Relaxed structures: Imm2 Cu2SnTe3(010) on P41212 SiO2(100)

4 cells of Cu2SnTe3(010) on 3 of SiO2(100), with [100] along [011]; the film is strained by +0.1% and −3.1% in the plane and +1.2% along its normal. The learned potential PET-MAD placed the film on the substrate, for up to three pairs of terminations. DFT then relaxed up to 6 Å on each side of the interface, with the rest of the substrate held and the rest of the film rigid, and the same atoms of each slab alone.

The interface (16 Cu, 96 O, 48 Si, 8 Sn and 24 Te atoms), relaxed in r2SCAN+rVV10:
192
Lattice="4.9536 6.8552 0 -9.9073 6.8552 0 0 0 44.8" pbc="T T F"
O -3.817 3.572 6.545
O 1.137 3.572 6.545
O -3.817 10.427 6.545
O -4.325 6.293 7.025
O 0.629 6.293 7.025
O -4.325 13.148 7.025
O -6.868 5.474 7.105
O -1.915 5.474 7.105
O 3.039 5.474 7.105
Si -3.462 4.84 7.308
Si 1.492 4.84 7.308
Si -3.462 11.696 7.308
Si -5.82 6.593 7.35
Si -0.867 6.593 7.35
Si 4.087 6.593 7.35
O -1.288 1.179 7.816
O -6.242 8.034 7.816
O -1.288 8.034 7.816
O -3.611 4.765 8.965
O 1.343 4.765 8.965
O -3.611 11.62 8.965
Si -1.517 1.758 9.341
Si -6.471 8.613 9.341
Si -1.517 8.613 9.341
O -3.048 2.177 9.538
O -8.001 9.032 9.538
O -3.048 9.032 9.538
O -0.561 3.012 9.625
O -5.515 9.867 9.625
O -0.561 9.867 9.625
Si -3.976 3.47 9.847
Si 0.978 3.47 9.847
Si -3.976 10.325 9.847
O -6.112 7.317 10.249
O -1.158 7.317 10.249
O 3.796 7.317 10.249
O -3.779 3.877 11.397
O 1.174 3.877 11.397
O -3.779 10.733 11.397
Si -5.918 6.855 11.792
Si -0.964 6.855 11.792
Si 3.989 6.855 11.792
O -4.385 6.405 12.002
O 0.569 6.405 12.002
O -4.385 13.261 12.002
O -6.862 5.591 12.13
O -1.908 5.591 12.13
O 3.046 5.591 12.13
Si -3.441 5.141 12.341
Si 1.512 5.141 12.341
Si -3.441 11.997 12.341
O -1.303 1.264 12.736
O -6.256 8.119 12.736
O -1.303 8.119 12.736
O -3.651 4.691 13.874
O 1.302 4.691 13.874
O -3.651 11.547 13.874
Si -1.512 1.714 14.269
Si -6.466 8.569 14.269
Si -1.513 8.569 14.269
O -3.046 2.164 14.479
O -7.999 9.019 14.479
O -3.046 9.019 14.479
O -0.569 2.978 14.607
O -5.523 9.833 14.607
O -0.569 9.833 14.607
Si -3.989 3.428 14.817
Si 0.964 3.428 14.817
Si -3.989 10.283 14.817
O -6.128 7.305 15.213
O -1.174 7.305 15.213
O 3.779 7.305 15.213
O -3.779 3.877 16.351
O 1.174 3.877 16.351
O -3.779 10.733 16.351
Si -5.918 6.855 16.746
Si -0.964 6.855 16.746
Si 3.989 6.855 16.746
O -4.385 6.405 16.956
O 0.569 6.405 16.956
O -4.385 13.261 16.956
O -6.862 5.591 17.084
O -1.908 5.591 17.084
O 3.046 5.591 17.084
Si -3.441 5.141 17.294
Si 1.512 5.141 17.294
Si -3.441 11.997 17.294
O -1.303 1.264 17.69
O -6.256 8.119 17.69
O -1.303 8.119 17.69
O -3.651 4.691 18.828
O 1.302 4.691 18.828
O -3.651 11.547 18.828
Si -1.512 1.714 19.223
Si -6.466 8.569 19.223
Si -1.513 8.569 19.223
O -3.046 2.164 19.433
O -7.999 9.019 19.433
O -3.046 9.019 19.433
O -0.569 2.978 19.561
O -5.523 9.833 19.561
O -0.569 9.833 19.561
Si -3.989 3.428 19.771
Si 0.964 3.428 19.771
Si -3.989 10.283 19.771
O -6.071 7.26 20.072
O 3.831 7.285 20.125
O -1.194 7.391 20.287
O 1.131 3.871 21.314
O -3.786 3.969 21.295
O -3.773 10.614 21.315
Si 4.06 6.741 21.628
Si -5.966 6.833 21.616
O -6.773 5.458 21.84
Si -0.94 6.917 21.812
O -4.317 13.119 21.849
O 3.075 5.496 21.897
O 0.587 6.413 21.913
O -4.421 6.515 21.987
Si 1.536 5.137 22.233
O -1.946 5.695 22.154
Si -3.333 11.893 22.17
Si -3.483 5.224 22.275
O -6.624 8.057 22.446
O -1.173 1.083 22.635
O -1.18 8.134 22.88
O -3.356 11.366 23.69
O -3.771 4.752 23.816
O 1.401 4.792 23.801
O -2.984 2.211 24.004
Si -6.56 8.518 23.997
Si -1.413 1.695 24.101
O -0.518 3.056 24.139
O -5.316 9.565 24.079
Si -1.336 8.489 24.455
O -7.899 9.222 24.532
Si -3.932 10.174 24.604
Si -3.824 3.391 24.664
Si 0.903 3.566 24.773
O -6.284 7.149 24.814
O -2.85 8.984 24.775
O -0.385 9.746 24.899
O -1.027 7.165 25.348
O 3.739 7.593 25.344
Te -4.58 11.636 26.505
Te -5.529 7.059 26.67
Te 0.295 6.713 26.782
Te -2.494 3.583 26.91
Cu 0.269 4.232 26.878
Cu 2.618 7.723 26.875
Cu -5.35 9.408 27.388
Cu -7.392 5.596 27.561
Sn -8.696 7.421 28.941
Sn -1.216 7.786 29.074
Te 3.271 6.837 29.193
Sn -6.419 10.82 29.211
Te 0.688 3.419 29.269
Sn -3.823 4.351 29.278
Te -1.625 10.665 29.277
Te -4.008 7.166 29.454
Cu 2.252 7.632 31.419
Cu -0.295 4.305 31.509
Te -0.151 6.833 31.508
Te -7.6 6.945 31.531
Cu -2.672 11.267 31.522
Te -2.615 3.312 31.561
Cu -5.233 7.831 31.599
Te -5.045 10.344 31.609
Te 1.132 3.39 33.429
Te -3.821 6.818 33.429
Te 3.609 6.818 33.429
Te -1.345 10.245 33.429
Cu -3.936 4.295 33.55
Cu -8.89 7.723 33.55
Cu -1.459 7.723 33.55
Cu -6.413 11.15 33.55
Te -2.835 3.564 35.743
Te -7.788 6.992 35.743
Te -0.358 6.992 35.743
Te -5.312 10.419 35.743
Sn -0.066 4.182 35.826
Sn -5.019 7.61 35.826
Sn 2.411 7.61 35.826
Sn -2.542 11.037 35.826
Cu 0.654 1.163 37.505
Cu -4.3 4.59 37.505
Cu 3.13 4.59 37.505
Cu -1.823 8.018 37.505
Te 0.992 3.528 38.273
Te -3.961 6.956 38.273
Te 3.469 6.956 38.273
Te -1.484 10.383 38.273

The strained slab of Imm2 Cu2SnTe3(010) alone (16 Cu, 8 Sn and 24 Te atoms), relaxed in r2SCAN+rVV10:
48
Lattice="4.9536 6.8552 0 -9.9073 6.8552 0 0 0 25.6" pbc="T T F"
Te -2.719 3.492 7.057
Te -7.672 6.919 7.057
Te -0.242 6.919 7.057
Te -5.196 10.347 7.057
Cu -0.594 4.565 7.834
Cu -5.548 7.993 7.834
Cu 1.882 7.993 7.834
Cu -3.071 11.42 7.834
Sn -3.793 4.176 9.488
Sn -8.747 7.604 9.488
Sn -1.317 7.604 9.488
Sn -6.27 11.031 9.488
Te 0.862 3.56 9.598
Te -4.091 6.988 9.598
Te 3.339 6.988 9.598
Te -1.615 10.415 9.598
Cu -0.238 4.285 11.788
Cu -5.191 7.713 11.788
Cu 2.239 7.713 11.788
Cu -2.714 11.14 11.788
Te -2.598 3.379 11.871
Te -7.552 6.806 11.871
Te -0.121 6.806 11.871
Te -5.075 10.234 11.871
Te 1.127 3.37 13.73
Te -3.826 6.798 13.73
Te 3.604 6.798 13.73
Te -1.349 10.226 13.73
Cu -3.941 4.275 13.851
Cu -8.895 7.703 13.851
Cu -1.464 7.703 13.851
Cu -6.418 11.13 13.851
Te -2.84 3.545 16.043
Te -7.793 6.972 16.043
Te -0.363 6.972 16.043
Te -5.316 10.4 16.043
Sn -0.07 4.162 16.127
Sn -5.024 7.59 16.127
Sn 2.406 7.59 16.127
Sn -2.547 11.018 16.127
Cu 0.649 1.143 17.805
Cu -4.305 4.57 17.805
Cu 3.126 4.57 17.805
Cu -1.828 7.998 17.805
Te 0.988 3.508 18.574
Te -3.966 6.936 18.574
Te 3.465 6.936 18.574
Te -1.489 10.364 18.574

The interface (16 Cu, 96 O, 48 Si, 8 Sn and 24 Te atoms), relaxed in r2SCAN+rVV10:
192
Lattice="4.9536 6.8552 0 -9.9073 6.8552 0 0 0 46.08" pbc="T T F"
O -6.232 7.179 6.545
O -1.278 7.179 6.545
O 3.676 7.179 6.545
Si -5.951 7.031 8.022
Si -0.997 7.031 8.022
Si 3.956 7.031 8.022
O -9.335 6.581 8.492
O -4.381 6.581 8.492
O 0.573 6.581 8.492
O -6.78 5.717 8.804
O -1.826 5.717 8.804
O 3.128 5.717 8.804
O -1.304 1.395 9.092
Si -3.35 5.606 9.097
Si 1.604 5.606 9.097
O -6.258 8.251 9.092
O -1.305 8.251 9.092
Si -3.35 12.461 9.097
O -3.793 4.533 10.145
O 1.16 4.533 10.145
O -3.793 11.389 10.145
Si -1.573 1.703 10.63
Si -6.527 8.559 10.63
Si -1.573 8.559 10.63
O -8.092 8.934 10.864
O -3.138 8.934 10.864
O 1.815 8.934 10.864
O -0.68 2.967 11.11
O -5.633 9.822 11.11
O -0.68 9.822 11.11
Si -4.078 3.332 11.221
Si 0.876 3.332 11.221
Si -4.078 10.187 11.221
O -6.164 7.269 11.544
O -1.21 7.269 11.544
O 3.744 7.269 11.544
O -3.779 3.877 12.695
O 1.174 3.877 12.695
O -3.779 10.733 12.695
Si -5.918 6.855 13.09
Si -0.964 6.855 13.09
Si 3.989 6.855 13.09
O -4.385 6.405 13.3
O 0.569 6.405 13.3
O -4.385 13.261 13.3
O -6.862 5.591 13.428
O -1.908 5.591 13.428
O 3.046 5.591 13.428
Si -3.441 5.141 13.639
Si 1.512 5.141 13.639
Si -3.441 11.997 13.639
O -1.303 1.264 14.034
O -6.256 8.119 14.034
O -1.303 8.119 14.034
O -3.651 4.691 15.172
O 1.302 4.691 15.172
O -3.651 11.547 15.172
Si -1.512 1.714 15.567
Si -6.466 8.569 15.567
Si -1.513 8.569 15.567
O -3.046 2.164 15.777
O -7.999 9.019 15.777
O -3.046 9.019 15.777
O -0.569 2.978 15.905
O -5.523 9.833 15.905
O -0.569 9.833 15.905
Si -3.989 3.428 16.115
Si 0.964 3.428 16.115
Si -3.989 10.283 16.115
O -6.128 7.305 16.511
O -1.174 7.305 16.511
O 3.779 7.305 16.511
O -3.779 3.877 17.649
O 1.174 3.877 17.649
O -3.779 10.733 17.649
Si -5.918 6.855 18.044
Si -0.964 6.855 18.044
Si 3.989 6.855 18.044
O -4.385 6.405 18.254
O 0.569 6.405 18.254
O -4.385 13.261 18.254
O -6.862 5.591 18.382
O -1.908 5.591 18.382
O 3.046 5.591 18.382
Si -3.441 5.141 18.592
Si 1.512 5.141 18.592
Si -3.441 11.997 18.592
O -1.303 1.264 18.988
O -6.256 8.119 18.988
O -1.303 8.119 18.988
O -3.651 4.691 20.125
O 1.302 4.691 20.125
O -3.651 11.547 20.125
Si -1.512 1.714 20.521
Si -6.466 8.569 20.521
Si -1.513 8.569 20.521
O -3.046 2.164 20.731
O -7.999 9.019 20.731
O -3.046 9.019 20.731
O -0.569 2.978 20.859
O -5.523 9.833 20.859
O -0.569 9.833 20.859
Si -3.989 3.428 21.069
Si 0.964 3.428 21.069
Si -3.989 10.283 21.069
O -1.169 7.293 21.43
O -6.128 7.333 21.481
O 3.803 7.322 21.488
O 1.144 3.834 22.621
O -3.732 3.856 22.608
O -3.766 10.712 22.601
Si -0.865 6.793 22.927
O 0.7 6.406 22.999
Si 4.059 6.709 22.951
Si -5.855 6.827 22.989
O -4.283 6.432 23.051
O 3.127 5.434 23.226
O -6.757 5.509 23.21
O -1.792 5.501 23.226
O -4.304 13.225 23.185
Si 1.558 5.129 23.495
Si -3.362 5.184 23.464
Si -3.33 11.956 23.535
O -1.358 1.002 24.038
O -1.179 7.96 23.971
O -6.211 7.949 24.07
O -3.559 4.853 25.029
Si -1.683 2.124 25.058
O 1.256 4.905 25.059
O -3.458 11.56 25.073
O -0.65 10.102 25.332
Si -1.444 8.685 25.389
O -7.99 9.294 25.369
O -3.162 2.336 25.497
O -0.591 3.131 25.471
Si -6.469 8.721 25.483
O -3.022 8.948 25.479
O -5.421 9.96 25.539
Si -4.16 3.65 25.927
Si 0.953 3.585 25.966
Si -3.874 10.265 25.985
Te -0.333 7.427 27.295
O 0.87 3.785 27.524
O -4.114 3.915 27.482
O -3.604 10.547 27.519
Te -6.371 7.48 27.602
Te -2.677 5.862 27.944
Te 4.036 5.606 28.168
Cu -0.478 4.895 28.392
Cu -3.293 12.44 28.373
Cu -5.399 9.893 28.572
Cu 0.661 9.283 28.789
Sn 1.082 2.484 29.751
Te -2.223 2.308 30.346
Sn -1.401 9.605 30.326
Sn -4.208 6.378 30.433
Sn 3.003 6.388 30.547
Te -6.984 5.556 30.63
Te 0.451 5.292 30.729
Te -4.283 9.172 30.732
Cu -3.098 2.881 32.7
Te -8.062 8.936 32.681
Te -3.041 5.414 32.813
Cu -0.692 6.332 32.776
Cu -8.069 6.413 32.786
Cu -5.686 9.789 32.808
Te -5.48 12.331 32.8
Te -0.515 8.839 32.898
Te -1.744 1.989 34.676
Te -6.697 5.417 34.676
Te 0.733 5.417 34.676
Te -4.22 8.844 34.676
Cu 0.619 2.894 34.797
Cu -4.335 6.322 34.797
Cu 3.095 6.322 34.797
Cu -1.858 9.749 34.797
Te -3.234 5.591 36.989
Te -8.187 9.018 36.989
Te -0.757 9.018 36.989
Te -5.71 12.446 36.989
Sn -2.941 2.781 37.073
Sn -7.895 6.209 37.073
Sn -0.465 6.209 37.073
Sn -5.418 9.636 37.073
Cu 0.255 3.189 38.751
Cu -4.699 6.617 38.751
Cu 2.731 6.617 38.751
Cu -2.222 10.044 38.751
Te -1.883 2.127 39.52
Te -6.837 5.554 39.52
Te 0.594 5.554 39.52
Te -4.36 8.982 39.52
